Relaxed crystal structures

CoBeB (Cmcm), relaxed in PBE:
{"group": "Cmcm", "cell": {"a": 2.581, "b": 12.044, "c": 3.029}, "sites": [["Co", "4c", 0, 0.4013, 0.25], ["Be", "4c", 0, 0.2055, 0.25], ["B", "4c", 0, 0.0403, 0.25]]}

CoBeB (Pnma), relaxed in PBE:
{"group": "Pnma", "cell": {"a": 5.401, "b": 3.096, "c": 5.934}, "sites": [["Be", "4c", 0.0329, 0.25, 0.6586], ["Co", "4c", 0.1599, 0.25, 0.0633], ["B", "4c", 0.7803, 0.25, 0.1266]]}

CoBeB (P4/nmm), relaxed in PBE:
{"group": "P4/nmm", "origin": 2, "cell": {"a": 2.982, "c": 5.147}, "sites": [["Be", "2a", 0.75, 0.25, 0], ["Co", "2c", 0.25, 0.25, 0.6615], ["B", "2c", 0.25, 0.25, 0.2709]]}

Co3BeB4 (Pm), relaxed in PBE:
{"group": "Pm", "cell": {"a": 5.345, "b": 2.96, "c": 3.863, "beta": 89.29}, "sites": [["Be", "1a", 0.18, 0, 0.125], ["Co", "1a", 0.6754, 0, 0.3881], ["Co", "1b", 0.8425, 0.5, 0.901], ["Co", "1b", 0.3036, 0.5, 0.637], ["B", "1a", 0.0289, 0, 0.6235], ["B", "1a", 0.5338, 0, 0.8888], ["B", "1b", 0.9639, 0.5, 0.3925], ["B", "1b", 0.4789, 0.5, 0.1313]]}

Co2BeB2 (Immm), relaxed in PBE:
{"group": "Immm", "cell": {"a": 5.946, "b": 4.079, "c": 3.127}, "sites": [["Co", "4f", 0.204, 0.5, 0], ["Be", "2a", 0, 0, 0], ["B", "4h", 0, 0.2836, 0.5]]}
